Relaxed structures from a DFT study of these cases:
- tricarbonyl(trimethylenemethane)ruthenium adsorbed on a full inhibitor layer of aniline (bound by aniline + OH* → C6H6N* + H2O; 2.3 per nm²) on hydroxylated monoclinic ZrO2(-111), with 4.5 bridging OH per nm²
- the reaction O-H* + Ru(tmm)(CO)3 → O-Ru(CO)3(tmm·H)* (Ru(tmm)(CO)3 = tricarbonyl(trimethylenemethane)ruthenium) at a full inhibitor layer of aniline (bound by aniline + OH* → C6H6N* + H2O; 2.3 per nm²) on hydroxylated monoclinic ZrO2(-111), with 4.5 bridging OH per nm²
- the reaction [C6H6N]* + Ru(tmm)(CO)3 → [C6H6N]Ru(tmm)(CO)2* + CO (Ru(tmm)(CO)3 = tricarbonyl(trimethylenemethane)ruthenium) at a full inhibitor layer of aniline (bound by aniline + OH* → C6H6N* + H2O; 2.3 per nm²) on hydroxylated monoclinic ZrO2(-111), with 4.5 bridging OH per nm²
- the reaction Ru(tmm)(CO)3 → Ru(tmm)(CO)2* + CO (Ru(tmm)(CO)3 = tricarbonyl(trimethylenemethane)ruthenium) at a full inhibitor layer of aniline (bound by aniline + OH* → C6H6N* + H2O; 2.3 per nm²) on hydroxylated monoclinic ZrO2(-111), with 4.5 bridging OH per nm²
- tricarbonyl(trimethylenemethane)ruthenium adsorbed on a full inhibitor layer of aniline (bound by aniline + OH* → C6H6N* + H2O; 2.3 per nm²), less one molecule per cell, on hydroxylated monoclinic ZrO2(-111), with 4.5 bridging OH per nm²
- the reaction O-H* + Ru(tmm)(CO)3 → O-Ru(CO)3(tmm·H)* (Ru(tmm)(CO)3 = tricarbonyl(trimethylenemethane)ruthenium) at a full inhibitor layer of aniline (bound by aniline + OH* → C6H6N* + H2O; 2.3 per nm²), less one molecule per cell, on hydroxylated monoclinic ZrO2(-111), with 4.5 bridging OH per nm²
- the reaction Ru(tmm)(CO)3 → Ru(tmm)(CO)2* + CO (Ru(tmm)(CO)3 = tricarbonyl(trimethylenemethane)ruthenium) at a full inhibitor layer of aniline (bound by aniline + OH* → C6H6N* + H2O; 2.3 per nm²), less one molecule per cell, on hydroxylated monoclinic ZrO2(-111), with 4.5 bridging OH per nm²
- the reaction [C6H6N]* + Ru(tmm)(CO)3 → [C6H6N]Ru(tmm)(CO)2* + CO (Ru(tmm)(CO)3 = tricarbonyl(trimethylenemethane)ruthenium) at a full inhibitor layer of aniline (bound by aniline + OH* → C6H6N* + H2O; 2.3 per nm²), less one molecule per cell, on hydroxylated monoclinic ZrO2(-111), with 4.5 bridging OH per nm²

They can include metastable forms and reference structures, such as a clean host or a free molecule. Learned potentials proposed many of the starting structures, and made any amorphous part.

A slab (C24H33N3O77RuZr36), relaxed in r2SCAN+rVV10 with the first 45 atoms held:
174
Lattice="11.9703 0 0 -4.9808 11.1149 0 0 0 30" pbc="T T F"
H 0.136 2.003 6.001
H 6.455 5.707 6.001
H 0.808 9.414 6
H 7.439 2.711 6.131
H 1.79 6.416 6.131
H -3.862 10.115 6.135
O -0.314 2.757 6.399
O 6.005 6.461 6.4
O 0.357 10.167 6.4
O 7.946 3.331 6.665
O 2.297 7.037 6.664
O -3.355 10.739 6.665
O 10.665 0.424 7.316
O 5.014 4.129 7.315
O -0.636 7.834 7.316
O 4.149 0.677 7.63
O 8.146 0.699 7.563
Zr 9.684 2.355 7.648
O -1.501 4.382 7.631
O 2.496 4.404 7.561
Zr 4.033 6.059 7.648
O -3.155 8.109 7.562
O 4.819 8.087 7.63
Zr -1.617 9.764 7.648
Zr 3.741 2.632 8.046
Zr -1.91 6.337 8.046
Zr 4.411 10.042 8.046
Zr 6.226 0.108 8.101
Zr 0.575 3.813 8.1
Zr 6.894 7.518 8.101
O 1.751 2.014 8.175
O 8.07 5.719 8.178
O 2.42 9.424 8.178
Zr 0.501 0.4 8.405
Zr 6.821 4.106 8.405
Zr 1.17 7.811 8.405
O 5.89 2.14 8.743
O 0.24 5.845 8.743
O 6.559 9.55 8.743
O -0.659 2.231 9.026
O 5.661 5.936 9.027
O 0.01 9.641 9.027
O 8.57 3.07 9.241
O 2.919 6.775 9.241
O -2.731 10.48 9.241
O 3.795 3.014 9.989
O -1.857 6.727 9.988
O 4.461 10.424 9.992
O 6.68 0.178 10.314
O 1.029 3.876 10.303
O 7.346 7.597 10.309
O 0.25 0.317 10.539
O 6.569 4.021 10.54
O 0.916 7.732 10.538
Zr 5.555 2.03 10.859
Zr -0.099 5.737 10.855
Zr 6.213 9.446 10.87
O 4.249 0.465 11.057
Zr -0.261 2.32 11.128
O -1.401 4.175 11.057
Zr 6.059 6.032 11.131
O 4.912 7.876 11.059
Zr 0.407 9.742 11.143
Zr 8.617 3.541 11.263
Zr 2.962 7.24 11.27
Zr -2.681 10.947 11.271
O 9.749 1.737 11.411
O 4.102 5.435 11.421
O -1.55 9.148 11.419
Zr 8.441 0.161 11.605
Zr 2.78 3.869 11.588
Zr -2.876 7.581 11.587
O 1.81 1.851 11.902
O 8.132 5.575 11.884
O 2.461 9.269 11.906
O 7.302 1.98 12.078
O 1.644 5.685 12.052
O -3.998 9.401 12.082
O 4.55 2.934 12.452
O -1.091 6.677 12.451
O 5.223 10.361 12.461
O -0.188 2.791 13.135
O 6.145 6.519 13.132
O 0.454 10.214 13.178
O 8.943 3.641 13.442
O 3.269 7.305 13.465
O -2.346 11.015 13.49
O 8.116 0.045 13.729
O 2.474 3.766 13.708
O -3.173 7.478 13.712
Zr 1.539 1.758 14.043
Zr 7.864 5.464 14.035
Zr 2.213 9.16 14.049
O 0.257 0.19 14.342
O 6.556 3.898 14.273
Zr 7.717 2.069 14.381
Zr 4.565 3.315 14.413
Zr 2.055 5.755 14.404
Zr -1.098 7.015 14.414
O 0.904 7.605 14.428
Zr -3.591 9.483 14.392
O 0.077 5.186 14.527
O 6.435 8.865 14.527
Zr 5.221 10.702 14.462
Zr -1.253 3.579 14.621
Zr 5.087 7.277 14.645
O 5.759 1.486 14.673
Zr -0.57 10.984 14.712
O 9.804 1.627 14.882
O 4.171 5.333 14.934
O -1.575 9.042 15.046
O 3.32 1.722 15.098
O -2.331 5.433 15.133
O 3.989 9.083 15.093
O 0.392 2.674 15.7
O 6.748 6.329 15.692
O 1.138 10.065 15.71
H 0.933 3.183 16.322
N 7.972 2.697 16.44
H 6.539 5.66 16.361
H 0.998 9.446 16.435
N 2.13 5.851 16.541
H -0.553 5.79 16.621
H 11.362 0.642 16.713
N -3.836 9.754 16.713
H 8.918 2.54 16.77
H 5.321 2.737 16.837
H 3.085 5.695 16.847
H -3.386 8.879 16.99
C 5.959 10.818 17.063
C 6.809 9.697 17.178
C 5.875 3.475 17.417
C 7.283 3.461 17.357
H 9.009 0.547 17.489
O 2.499 2.821 17.631
C -0.08 6.076 17.55
C 1.325 6.088 17.634
H -0.712 9.128 17.562
C 4.655 10.78 17.567
C 2.406 1.667 17.736
C 6.284 8.545 17.783
H 6.916 7.671 17.893
H 0.139 10.728 17.955
C -0.7 10.059 18.122
C 4.153 9.635 18.165
C 5.204 4.276 18.338
C 7.974 4.268 18.284
H 9.06 4.253 18.271
C 4.984 8.524 18.271
H 4.124 4.228 18.384
Ru -2.751 11.036 18.353
H 3.141 9.606 18.55
H -1.95 6.236 18.559
C -0.872 6.278 18.672
H 4.624 7.623 18.752
C 1.88 6.316 18.909
H 2.96 6.309 19.011
H -2.486 8.289 19.078
C 5.907 5.082 19.225
C 7.301 5.059 19.198
C 0.709 0.429 19.325
C -1.281 10.054 19.428
C -2.417 9.219 19.627
H 4.365 0.97 19.833
H 7.867 5.66 19.903
C -0.305 6.511 19.917
C 3.585 0.241 20.026
O -0.132 0.758 20.037
H 5.383 5.685 19.956
C 1.083 6.524 20.021
H -2.934 9.252 20.578
H -0.926 6.678 20.788
H 3.089 0.332 20.985
H 1.551 6.692 20.985

A slab (C19H28N2O79RuZr36), relaxed in r2SCAN+rVV10 with the first 45 atoms held:
165
Lattice="11.9703 0 0 -4.9808 11.1149 0 0 0 27.5" pbc="T T F"
H 0.136 2.003 6.001
H 6.455 5.707 6.001
H 0.808 9.414 6
H 7.439 2.711 6.131
H 1.79 6.416 6.131
H -3.862 10.115 6.135
O -0.314 2.757 6.399
O 6.005 6.461 6.4
O 0.357 10.167 6.4
O 7.946 3.331 6.665
O 2.297 7.037 6.664
O -3.355 10.739 6.665
O 10.665 0.424 7.316
O 5.014 4.129 7.315
O -0.636 7.834 7.316
O 4.149 0.677 7.63
O 8.146 0.699 7.563
Zr 9.684 2.355 7.648
O -1.501 4.382 7.631
O 2.496 4.404 7.561
Zr 4.033 6.059 7.648
O -3.155 8.109 7.562
O 4.819 8.087 7.63
Zr -1.617 9.764 7.647
Zr 3.741 2.632 8.046
Zr -1.91 6.337 8.046
Zr 4.411 10.042 8.046
Zr 6.226 0.108 8.101
Zr 0.575 3.813 8.1
Zr 6.894 7.518 8.101
O 1.751 2.014 8.175
O 8.07 5.719 8.178
O 2.42 9.424 8.178
Zr 0.501 0.4 8.405
Zr 6.821 4.106 8.405
Zr 1.17 7.811 8.405
O 5.89 2.14 8.743
O 0.24 5.845 8.743
O 6.559 9.55 8.743
O -0.659 2.231 9.026
O 5.661 5.936 9.027
O 0.01 9.641 9.027
O 8.57 3.07 9.241
O 2.919 6.775 9.241
O -2.731 10.48 9.241
O 3.8 3.033 9.982
O -1.861 6.715 9.988
O 4.471 10.421 9.996
O 6.682 0.177 10.314
O 1.024 3.889 10.3
O 7.356 7.606 10.322
O 0.247 0.309 10.543
O 6.564 4.025 10.539
O 0.917 7.734 10.544
Zr 5.553 2.036 10.859
Zr -0.099 5.738 10.854
Zr 6.225 9.441 10.862
O 4.247 0.469 11.026
O 4.916 7.881 11.031
Zr -0.265 2.326 11.124
O -1.404 4.164 11.057
Zr 6.056 6.04 11.147
Zr 0.396 9.743 11.169
Zr 8.613 3.535 11.269
Zr 2.967 7.257 11.273
Zr -2.675 10.962 11.25
O 9.749 1.722 11.417
O 4.112 5.45 11.444
O -1.565 9.143 11.403
Zr 8.425 0.162 11.589
Zr 2.784 3.877 11.573
Zr -2.863 7.563 11.602
O 1.803 1.881 11.867
O 8.11 5.557 11.892
O 2.467 9.278 11.907
O 7.294 1.982 12.067
O 1.659 5.697 12.052
O -3.996 9.402 12.13
O 4.538 2.936 12.448
O -1.117 6.622 12.443
O 5.228 10.325 12.477
O -0.2 2.766 13.141
O 6.144 6.593 13.165
O 0.443 10.209 13.184
O -2.327 11.083 13.393
O 8.939 3.597 13.457
O 3.329 7.353 13.479
O 8.124 0.074 13.707
O 2.474 3.78 13.694
O -3.202 7.431 13.718
Zr 1.55 1.773 14.012
Zr 7.87 5.455 14.042
Zr 2.179 9.186 14.042
O 0.257 0.214 14.316
O 6.543 3.894 14.268
O 0.932 7.585 14.266
Zr -3.529 9.497 14.323
Zr 7.677 2.048 14.38
Zr 4.558 3.324 14.417
Zr 2.086 5.781 14.353
Zr -1.087 6.948 14.427
Zr 5.24 10.731 14.426
O 0.102 5.145 14.527
O 5.715 1.465 14.622
Zr -1.242 3.561 14.64
Zr 5.099 7.296 14.709
O -1.477 8.94 14.745
Zr -0.689 10.973 14.749
O 6.498 8.953 14.825
O 9.785 1.621 14.994
O 4.138 5.36 14.962
O 3.292 1.789 15.141
O -2.34 5.358 15.147
O 3.984 9.172 15.118
O 0.438 2.656 15.732
O 6.795 6.321 15.685
O 1.037 10.029 15.739
O -2.639 10.542 16.043
H 0.953 3.334 16.189
H 1.908 0.193 16.437
H 1.519 10.521 16.413
N 7.735 2.521 16.509
H 6.683 5.762 16.467
N 1.942 5.9 16.515
H 0.275 7.967 16.468
H 5.134 2.067 16.774
H 8.684 2.611 16.857
H 6.734 10.645 16.871
H 2.662 5.362 16.988
C -0.065 7.137 17.08
O 4.756 7.458 17.198
H 10.692 0.993 17.33
C 5.48 2.946 17.3
C 6.862 3.235 17.294
C 0.803 6.038 17.278
C 11.186 0.081 17.643
H -1.87 8.141 17.62
C -1.253 7.265 17.796
C 4.85 8.377 17.889
H 3.542 3.389 18.077
C 4.589 3.676 18.08
C 7.292 4.296 18.122
H 8.346 4.557 18.129
C 0.423 5.098 18.259
O 2.236 10.985 18.422
H 1.074 4.25 18.459
H 7.771 9.253 18.542
C -1.621 6.31 18.736
C 3.279 10.575 18.651
C 5.028 4.727 18.874
C 6.391 5.02 18.891
C -0.762 5.236 18.967
Ru 5.023 9.874 19.023
C 6.714 11.091 18.976
H -2.541 6.411 19.298
C 7.251 9.81 19.312
H 4.332 5.298 19.477
H 6.759 5.836 19.506
H 10.356 1.504 19.735
H -1.02 4.493 19.714
C 10.888 0.593 19.981
H 7.557 9.621 20.334
C 4.563 8.971 20.65
H 11.152 0.458 21.022
O 4.321 8.428 21.626

A slab (C19H28N2O79RuZr36), relaxed in r2SCAN+rVV10 with the first 45 atoms held:
165
Lattice="11.9703 0 0 -4.9808 11.1149 0 0 0 27.5" pbc="T T F"
H 0.136 2.003 6.001
H 6.455 5.707 6.001
H 0.808 9.414 6
H 7.439 2.711 6.131
H 1.79 6.416 6.131
H -3.862 10.115 6.135
O -0.314 2.757 6.399
O 6.005 6.461 6.4
O 0.357 10.167 6.4
O 7.946 3.331 6.665
O 2.297 7.037 6.664
O -3.355 10.739 6.665
O 10.665 0.424 7.316
O 5.014 4.129 7.315
O -0.636 7.834 7.316
O 4.149 0.677 7.63
O 8.146 0.699 7.563
Zr 9.684 2.355 7.648
O -1.501 4.382 7.631
O 2.496 4.404 7.561
Zr 4.033 6.059 7.648
O -3.155 8.109 7.562
O 4.819 8.087 7.63
Zr -1.617 9.764 7.647
Zr 3.741 2.632 8.046
Zr -1.91 6.337 8.046
Zr 4.411 10.042 8.046
Zr 6.226 0.108 8.101
Zr 0.575 3.813 8.1
Zr 6.894 7.518 8.101
O 1.751 2.014 8.175
O 8.07 5.719 8.178
O 2.42 9.424 8.178
Zr 0.501 0.4 8.405
Zr 6.821 4.106 8.405
Zr 1.17 7.811 8.405
O 5.89 2.14 8.743
O 0.24 5.845 8.743
O 6.559 9.55 8.743
O -0.659 2.231 9.026
O 5.661 5.936 9.027
O 0.01 9.641 9.027
O 8.57 3.07 9.241
O 2.919 6.775 9.241
O -2.731 10.48 9.241
O 3.801 3.032 9.981
O -1.86 6.713 9.988
O 4.468 10.426 9.999
O 6.685 0.178 10.318
O 1.025 3.892 10.298
O 7.354 7.603 10.319
O 0.245 0.312 10.542
O 6.566 4.02 10.538
O 0.918 7.735 10.545
Zr -0.096 5.735 10.849
Zr 5.556 2.033 10.861
Zr 6.216 9.446 10.869
O 4.248 0.47 11.025
O 4.912 7.882 11.028
Zr -0.266 2.329 11.13
O -1.404 4.164 11.057
Zr 6.057 6.033 11.127
Zr 0.399 9.748 11.171
Zr -2.676 10.963 11.247
Zr 8.616 3.528 11.275
Zr 2.962 7.261 11.274
O 9.752 1.721 11.425
O 4.108 5.453 11.436
O -1.562 9.142 11.404
Zr 8.43 0.156 11.607
Zr 2.785 3.881 11.573
Zr -2.868 7.567 11.594
O 1.799 1.885 11.86
O 8.117 5.55 11.893
O 2.462 9.283 11.918
O 7.299 1.978 12.079
O 1.651 5.695 12.061
O -3.994 9.406 12.115
O 4.54 2.945 12.441
O -1.106 6.624 12.442
O 5.221 10.319 12.49
O 6.154 6.588 13.127
O -0.205 2.783 13.153
O 0.448 10.215 13.187
O -2.325 11.081 13.386
O 8.943 3.602 13.477
O 3.299 7.347 13.459
O 8.136 0.065 13.737
O 2.475 3.779 13.696
O -3.208 7.438 13.7
Zr 1.556 1.767 14.002
Zr 7.87 5.464 14.039
Zr 2.173 9.189 14.065
O 0.245 0.214 14.297
O 6.548 3.906 14.278
O 0.923 7.58 14.315
Zr -3.541 9.506 14.313
Zr 7.671 2.047 14.405
Zr 4.56 3.324 14.412
Zr 2.077 5.775 14.369
Zr -1.083 6.97 14.406
Zr 5.239 10.718 14.464
O 5.712 1.468 14.584
O 0.115 5.138 14.61
Zr 5.097 7.3 14.635
Zr -1.247 3.55 14.671
O 6.494 8.93 14.74
O -1.493 8.942 14.753
Zr -0.69 10.971 14.753
O 4.145 5.372 14.939
O 9.78 1.636 15.025
O 3.297 1.789 15.134
O -2.342 5.396 15.138
O 3.99 9.114 15.137
O 0.488 2.608 15.718
O 6.735 6.354 15.696
O 1.045 10.075 15.723
O -2.664 10.564 16.03
H 1.011 3.278 16.177
H 1.865 0.225 16.382
H 6.59 5.722 16.415
N 7.687 2.557 16.535
N 2.108 6.141 16.53
H 1.003 9.544 16.529
H 5.083 2.147 16.706
H -0.548 6.072 16.721
H 8.628 2.65 16.894
H 3.056 6.114 16.891
O 5.747 10.694 16.964
C 5.414 3.045 17.211
C -0.091 6.918 17.225
C 6.805 3.295 17.279
C 1.319 6.976 17.288
O -1.313 3.898 17.466
H 3.437 3.615 17.788
H -1.969 7.755 17.817
C 10.846 0.301 17.851
C 4.495 3.839 17.886
C -0.89 7.827 17.908
C 7.211 4.357 18.121
C 1.873 7.965 18.13
C -1.149 3.021 18.194
H 8.268 4.588 18.203
H 2.954 8.043 18.201
C 4.912 4.905 18.675
C -0.322 8.821 18.696
H 1.792 0.656 18.818
C 6.282 5.135 18.8
C 1.068 8.863 18.816
H 1.775 2.477 19.077
H 4.194 5.523 19.2
H -0.942 9.542 19.214
C 1.347 1.511 19.314
Ru 11.074 1.503 19.294
H 6.637 5.949 19.424
H 1.532 9.626 19.433
C 9.266 1.392 19.951
H -4.517 10.312 20.295
O 8.201 1.312 20.352
C 0.728 1.329 20.59
C 0.049 0.083 20.759
H 0.438 3.458 20.895
C 0.036 2.473 21.095
H 6.449 11.04 21.654
H -0.554 2.371 21.997

A slab (C12H22N2O76Zr36), relaxed in r2SCAN+rVV10 with the first 45 atoms held:
148
Lattice="11.9703 0 0 -4.9808 11.1149 0 0 0 27.5" pbc="T T F"
H 0.136 2.003 6.001
H 6.455 5.707 6.001
H 0.808 9.414 6
H 7.439 2.711 6.131
H 1.79 6.416 6.131
H -3.862 10.115 6.135
O -0.314 2.757 6.399
O 6.005 6.461 6.4
O 0.357 10.167 6.4
O 7.946 3.331 6.665
O 2.297 7.037 6.664
O -3.355 10.739 6.665
O 10.665 0.424 7.316
O 5.014 4.129 7.315
O -0.636 7.834 7.316
O 4.149 0.677 7.63
O 8.146 0.699 7.563
Zr 9.684 2.355 7.648
O -1.501 4.382 7.631
O 2.496 4.404 7.561
Zr 4.033 6.059 7.648
O -3.155 8.109 7.562
O 4.819 8.087 7.63
Zr -1.617 9.764 7.647
Zr 3.741 2.632 8.046
Zr -1.91 6.337 8.046
Zr 4.411 10.042 8.046
Zr 6.226 0.108 8.101
Zr 0.575 3.813 8.1
Zr 6.894 7.518 8.101
O 1.751 2.014 8.175
O 8.07 5.719 8.178
O 2.42 9.424 8.178
Zr 0.501 0.4 8.405
Zr 6.821 4.106 8.405
Zr 1.17 7.811 8.405
O 5.89 2.14 8.743
O 0.24 5.845 8.743
O 6.559 9.55 8.743
O -0.659 2.231 9.026
O 5.661 5.936 9.027
O 0.01 9.641 9.027
O 8.57 3.07 9.241
O 2.919 6.775 9.241
O -2.731 10.48 9.241
O 3.8 3.033 9.983
O -1.864 6.712 9.991
O 4.472 10.423 9.996
O 6.681 0.177 10.315
O 1.023 3.89 10.301
O 7.358 7.603 10.322
O 0.247 0.309 10.544
O 6.566 4.025 10.538
O 0.916 7.734 10.544
Zr 5.551 2.035 10.861
Zr -0.102 5.739 10.857
Zr 6.226 9.44 10.862
O 4.247 0.471 11.031
O 4.916 7.882 11.027
Zr -0.264 2.327 11.125
O -1.405 4.163 11.061
Zr 6.058 6.037 11.134
Zr 0.396 9.743 11.17
Zr 8.614 3.532 11.273
Zr 2.966 7.259 11.269
Zr -2.676 10.961 11.251
O 9.749 1.72 11.419
O 4.113 5.454 11.439
O -1.566 9.142 11.401
Zr 8.424 0.16 11.589
Zr 2.785 3.881 11.575
Zr -2.861 7.563 11.609
O 1.803 1.885 11.868
O 8.109 5.552 11.905
O 2.469 9.279 11.906
O 1.658 5.698 12.05
O 7.293 1.98 12.07
O -3.996 9.4 12.131
O 4.547 2.951 12.449
O -1.117 6.624 12.448
O 5.227 10.321 12.479
O -0.205 2.762 13.145
O 6.148 6.596 13.146
O 0.446 10.199 13.183
O -2.33 11.083 13.39
O 8.933 3.593 13.467
O 3.321 7.356 13.466
O 8.125 0.062 13.714
O 2.477 3.785 13.696
O -3.205 7.43 13.729
Zr 1.548 1.774 14.012
Zr 2.18 9.182 14.045
Zr 7.866 5.459 14.052
O 0.256 0.215 14.327
O 6.549 3.901 14.313
O 0.929 7.587 14.271
Zr -3.53 9.503 14.331
Zr 7.677 2.039 14.386
Zr 4.557 3.325 14.423
Zr 2.081 5.784 14.355
Zr -1.09 6.948 14.438
Zr 5.244 10.723 14.428
O 0.097 5.144 14.527
O 5.707 1.466 14.592
Zr -1.244 3.555 14.65
Zr 5.1 7.302 14.665
O -1.47 8.942 14.739
Zr -0.69 10.975 14.743
O 6.495 8.952 14.793
O 9.783 1.614 14.999
O 4.138 5.377 14.965
O 3.29 1.792 15.135
O 3.992 9.147 15.142
O -2.35 5.353 15.155
O 0.444 2.654 15.729
O 6.742 6.351 15.706
O 1.049 10.049 15.746
O -2.626 10.546 16.033
H 0.952 3.332 16.193
H 1.903 0.183 16.434
H 6.607 5.729 16.437
H 1.569 10.587 16.354
N 7.68 2.409 16.534
N 1.936 5.918 16.51
H 0.27 7.991 16.486
H 5.074 1.974 16.795
H 8.624 2.503 16.893
H 2.645 5.367 16.985
C -0.083 7.144 17.066
C 5.415 2.883 17.268
C 6.799 3.164 17.271
C 0.781 6.04 17.255
H -1.906 8.128 17.596
C -1.288 7.25 17.759
H 3.46 3.391 17.955
C 4.509 3.673 17.966
C 7.215 4.273 18.041
H 8.271 4.526 18.062
C 0.381 5.075 18.2
H 1.028 4.223 18.391
C 4.933 4.782 18.687
C 6.3 5.058 18.729
C -1.674 6.269 18.663
C -0.821 5.191 18.884
H 4.226 5.403 19.223
H -2.607 6.354 19.205
H 6.659 5.91 19.296
H -1.095 4.424 19.601

A slab (C19H28N2O79RuZr36), relaxed in r2SCAN+rVV10 with the first 45 atoms held:
165
Lattice="11.9703 0 0 -4.9808 11.1149 0 0 0 27.5" pbc="T T F"
H 0.136 2.003 6.001
H 6.455 5.707 6.001
H 0.808 9.414 6
H 7.439 2.711 6.131
H 1.79 6.416 6.131
H -3.862 10.115 6.135
O -0.314 2.757 6.399
O 6.005 6.461 6.4
O 0.357 10.167 6.4
O 7.946 3.331 6.665
O 2.297 7.037 6.664
O -3.355 10.739 6.665
O 10.665 0.424 7.316
O 5.014 4.129 7.315
O -0.636 7.834 7.316
O 4.149 0.677 7.63
O 8.146 0.699 7.563
Zr 9.684 2.355 7.648
O -1.501 4.382 7.631
O 2.496 4.404 7.561
Zr 4.033 6.059 7.648
O -3.155 8.109 7.562
O 4.819 8.087 7.63
Zr -1.617 9.764 7.647
Zr 3.741 2.632 8.046
Zr -1.91 6.337 8.046
Zr 4.411 10.042 8.046
Zr 6.226 0.108 8.101
Zr 0.575 3.813 8.1
Zr 6.894 7.518 8.101
O 1.751 2.014 8.175
O 8.07 5.719 8.178
O 2.42 9.424 8.178
Zr 0.501 0.4 8.405
Zr 6.821 4.106 8.405
Zr 1.17 7.811 8.405
O 5.89 2.14 8.743
O 0.24 5.845 8.743
O 6.559 9.55 8.743
O -0.659 2.231 9.026
O 5.661 5.936 9.027
O 0.01 9.641 9.027
O 8.57 3.07 9.241
O 2.919 6.775 9.241
O -2.731 10.48 9.241
O 3.797 3.027 9.981
O -1.863 6.718 9.989
O 4.469 10.431 9.995
O 6.685 0.177 10.316
O 1.027 3.882 10.299
O 7.353 7.606 10.316
O 0.246 0.313 10.544
O 6.569 4.023 10.538
O 0.917 7.737 10.542
Zr 5.559 2.029 10.848
Zr -0.097 5.736 10.843
Zr 6.222 9.442 10.865
O 4.251 0.469 11.032
O 4.907 7.88 11.017
Zr -0.259 2.32 11.141
O -1.399 4.164 11.058
Zr 6.053 6.034 11.122
Zr 0.392 9.75 11.179
Zr 8.62 3.534 11.27
Zr 2.959 7.257 11.272
Zr -2.68 10.967 11.262
O 9.757 1.72 11.436
O 4.107 5.448 11.448
O -1.563 9.145 11.411
Zr 8.425 0.155 11.598
Zr 2.768 3.874 11.577
Zr -2.875 7.581 11.598
O 1.804 1.871 11.9
O 8.125 5.562 11.889
O 2.449 9.281 11.919
O 7.298 1.978 12.077
O 1.642 5.699 12.055
O -3.993 9.411 12.118
O 4.551 2.938 12.422
O -1.088 6.651 12.436
O 5.196 10.292 12.472
O 6.181 6.626 13.106
O -0.17 2.81 13.152
O 0.429 10.197 13.212
O 8.949 3.621 13.443
O -2.294 11.067 13.412
O 3.277 7.349 13.461
O 8.11 0.057 13.731
O 2.476 3.794 13.685
O -3.18 7.459 13.717
Zr 7.885 5.478 14.032
Zr 1.555 1.751 14.086
Zr 2.175 9.191 14.065
O 0.223 0.215 14.235
O 6.573 3.913 14.259
Zr 7.695 2.064 14.39
Zr 4.58 3.354 14.356
Zr 2.077 5.764 14.392
Zr -1.073 6.959 14.392
Zr -3.507 9.54 14.373
Zr 5.229 10.718 14.427
O 0.94 7.581 14.46
Zr -1.253 3.549 14.634
O 0.115 5.154 14.612
Zr 5.109 7.318 14.61
O 5.749 1.482 14.702
O 6.51 8.942 14.774
Zr -0.686 10.994 14.804
O 9.808 1.61 14.909
O 4.189 5.382 14.899
O -1.465 8.908 14.897
O 3.345 1.868 15.092
O -2.321 5.39 15.116
O 3.996 9.117 15.124
O 6.697 6.327 15.688
O 0.418 2.657 15.763
O 1.033 10.016 15.786
O -2.682 10.775 15.943
H 0.948 3.333 16.21
H 6.429 5.606 16.279
H 0.782 9.23 16.288
N 7.991 2.709 16.457
N 2.192 5.822 16.559
H 5.379 2.941 16.687
H 8.912 2.464 16.805
H 3.181 5.788 16.78
H -0.469 5.661 16.967
O 5.71 10.875 16.994
H 3.745 1.531 17.154
O -3.033 7.075 17.225
C -3.219 8.198 17.235
C 6.801 10.567 17.187
C 5.923 3.621 17.335
H 4.979 0.248 17.432
C 7.326 3.498 17.362
C 1.493 6.222 17.676
C 0.093 6.095 17.788
Ru -3.441 10.046 17.757
C 4.23 0.897 17.894
C 5.239 4.438 18.229
H 4.154 4.47 18.198
C 8.003 4.23 18.361
H 9.086 4.157 18.413
H 1.808 1.742 18.539
H 4.78 1.548 18.581
H -0.612 9.449 18.634
C 3.234 0.151 18.706
H 3.252 6.897 18.718
C 2.177 6.758 18.791
C 1.986 0.768 18.982
H -1.629 6.271 19.038
C -0.559 6.423 18.972
C -1.508 9.92 19.023
C 7.321 5.049 19.242
C 5.932 5.177 19.181
C 7.728 9.379 19.32
H 1.479 0.597 19.924
H 5.404 5.813 19.879
H -1.888 9.47 19.932
H 7.878 5.602 19.991
C 1.514 7.096 19.957
C 0.137 6.92 20.067
O 7.223 8.945 20.25
H 2.079 7.497 20.792
H -0.38 7.162 20.987
